Relaxed surfaces of LaMg5Ga2 (Immm)

Miller indices refer to the conventional cell with roughly a = 4.4 Å, b = 8.2 Å, c = 10.4 Å. A slab's termination, or an adsorbate's site, needn't be the most stable one. Unless it was free, the lattice is the bulk crystal's, which may come from another functional.

A (010) slab (6 Ga, 3 La and 15 Mg atoms), relaxed in r2SCAN:
24
Lattice="4.3652 0 0 0 10.3274 0 0 0 26.8011" pbc="T T F"
Mg 0 3.49 7.901
Mg 0 6.837 7.901
Ga 2.183 2.322 9.194
Mg 2.183 5.164 9.239
Ga 2.183 8.006 9.194
La 0 0 9.564
Mg 0 3.55 10.804
Mg 0 6.778 10.804
Mg 2.183 1.635 11.897
Mg 2.183 8.693 11.897
Mg 0 0 13.401
Ga 0 2.768 13.401
La 2.183 5.164 13.401
Ga 0 7.559 13.401
Mg 2.183 1.635 14.904
Mg 2.183 8.693 14.904
Mg 0 3.55 15.997
Mg 0 6.778 15.997
La 0 0 17.237
Ga 2.183 2.322 17.607
Mg 2.183 5.164 17.562
Ga 2.183 8.006 17.607
Mg 0 3.49 18.9
Mg 0 6.837 18.9

A (103) slab (8 Ga, 4 La and 20 Mg atoms), relaxed in r2SCAN:
32
Lattice="8.1794 0 0 -4.0897 8.3389 0 0 0 24.8034" pbc="T T F"
Ga 4.09 1.697 7.956
Mg 4.09 6.882 8.214
Mg 2.621 4.091 8.26
Mg 5.559 4.091 8.26
Mg 1.519 1.207 8.373
Mg 6.66 1.207 8.373
La 0 6.916 8.539
Ga 0 3.702 8.764
Ga 4.09 5.186 10.486
Mg -2.591 7.592 10.926
Mg 2.591 7.592 10.926
Mg 0 1.978 10.986
Mg -1.495 4.658 11.125
Mg 1.495 4.658 11.125
La 4.09 1.973 11.16
Ga 0 7.069 11.641
Ga 0 0.246 13.162
La 4.09 5.343 13.643
Mg 1.495 2.657 13.679
Mg 6.685 2.657 13.679
Mg 0 5.337 13.818
Mg -1.499 8.062 13.878
Mg 1.499 8.062 13.878
Ga 4.09 2.129 14.318
Ga 0 3.613 16.04
La 0 0.399 16.265
Mg -1.519 6.109 16.43
Mg 1.519 6.109 16.43
Mg 2.621 3.224 16.543
Mg 5.559 3.224 16.543
Mg 4.09 0.433 16.59
Ga 4.09 5.618 16.848

A (121) slab (8 Ga, 4 La and 20 Mg atoms), relaxed in r2SCAN:
32
Lattice="6.9393 0 0 -0.6273 9.2666 0 0 0 25.9123" pbc="T T F"
Mg 4.45 6.518 7.901
Ga 3.749 9.221 7.956
Mg 2.098 1.43 8.491
Mg 1.697 7.549 8.515
Mg 2.049 4.493 8.602
La 5.524 2.852 8.853
Ga -0.294 5.844 9.316
Mg 5.942 8.724 9.433
Mg 3.764 0.187 10.73
Ga 3.084 3.024 10.734
Mg 0.663 4.425 11.437
Mg 1.001 1.352 11.462
La 4.201 5.992 11.516
Mg 0.754 7.514 11.539
Ga 5.289 8.934 12.302
Mg 5.21 2.463 12.387
Mg 2.431 3.228 13.525
Ga 1.725 6.023 13.61
Mg 6.26 7.443 14.373
La 2.813 8.966 14.397
Mg 0.038 1.266 14.476
Mg 6.64 4.339 14.45
Ga 4.557 2.667 15.179
Mg 3.877 5.504 15.182
Mg 1.072 6.234 16.479
Ga 0.368 9.114 16.597
La 2.117 2.839 17.059
Mg 5.592 1.198 17.31
Mg 5.543 4.261 17.422
Mg 5.317 7.409 17.398
Ga 3.265 5.737 17.957
Mg 2.563 8.44 18.012

A (130) slab (20 Ga, 10 La and 50 Mg atoms), relaxed in r2SCAN:
80
Lattice="9.2878 0 0 2.1956 17.1683 0 0 0 27.2023" pbc="T T F"
La 2.24 17.145 8.187
Mg 4 14 8.735
Mg 5.857 16.793 8.72
Mg 7.512 5.283 8.827
Mg 9.435 8.158 8.839
Mg 7.111 13.978 8.832
Ga 9.063 2.967 8.896
Mg 1.268 5.292 8.868
Mg 10.162 13.862 8.929
Ga 8.645 16.252 8.865
Mg 2.546 2.521 8.954
Mg 4.329 5.207 9.023
Ga 2.825 7.541 9
Mg 8.346 11.182 9.011
Ga 5.606 11.726 8.996
La 2.741 10.603 10.121
La 6.233 2.046 10.174
Mg 6.259 10.215 11.136
Ga 3.337 1.14 11.202
Mg 0.502 1.632 11.195
Ga 5.999 5.074 11.223
Mg 4.447 7.493 11.163
Ga 9.096 9.688 11.201
Ga 2.434 13.647 11.187
Mg 3.981 15.986 11.2
Mg 10.156 16.081 11.172
Mg 7.588 7.348 11.262
Mg 7.076 15.874 11.346
Mg 8.842 4.544 11.409
Mg 1.345 7.227 11.444
Mg 5.292 13.21 11.397
La 3.107 4.146 12.45
La 8.836 12.716 12.388
Mg 4.897 1.002 13.489
Mg 6.685 3.673 13.502
Mg 1.365 9.576 13.497
Mg 3.151 12.249 13.483
Mg 8.011 0.854 13.601
Ga 9.567 3.146 13.632
Ga 2.935 7.123 13.632
Mg 4.465 9.438 13.601
Ga 5.995 11.753 13.57
Ga 8.651 15.73 13.571
Mg 1.838 0.706 13.713
Mg 5.779 6.627 13.72
Mg 7.566 9.3 13.706
Mg 2.245 15.203 13.7
La 9.382 6.16 14.814
La 5.823 14.73 14.753
Mg 3.639 5.666 15.805
Mg 7.585 11.649 15.758
Mg 9.377 14.332 15.794
Mg 1.854 3.002 15.856
Mg 10.63 11.528 15.94
Mg 6.233 0.076 16.007
Ga 3.398 0.568 16.001
Mg 8.062 2.796 16.03
Mg 4.95 2.89 16.003
Ga 6.496 5.229 16.016
Ga 9.122 9.188 16.001
Mg 4.484 11.383 16.039
Ga 2.931 13.802 15.979
Mg 2.671 8.661 16.067
La 2.698 16.83 17.028
La 6.189 8.273 17.081
Ga 3.325 7.15 18.206
Mg 9.872 7.694 18.191
Ga 6.105 11.335 18.202
Mg 4.601 13.669 18.179
Mg 6.384 16.355 18.248
Ga 9.573 2.624 18.337
Mg 8.056 5.014 18.274
Mg 7.662 13.584 18.334
Ga 9.155 15.909 18.307
Mg 1.819 4.898 18.37
Mg 8.783 10.718 18.363
Mg 10.706 13.593 18.375
Mg 3.073 2.083 18.483
Mg 4.931 4.876 18.468
La 6.691 1.731 19.016
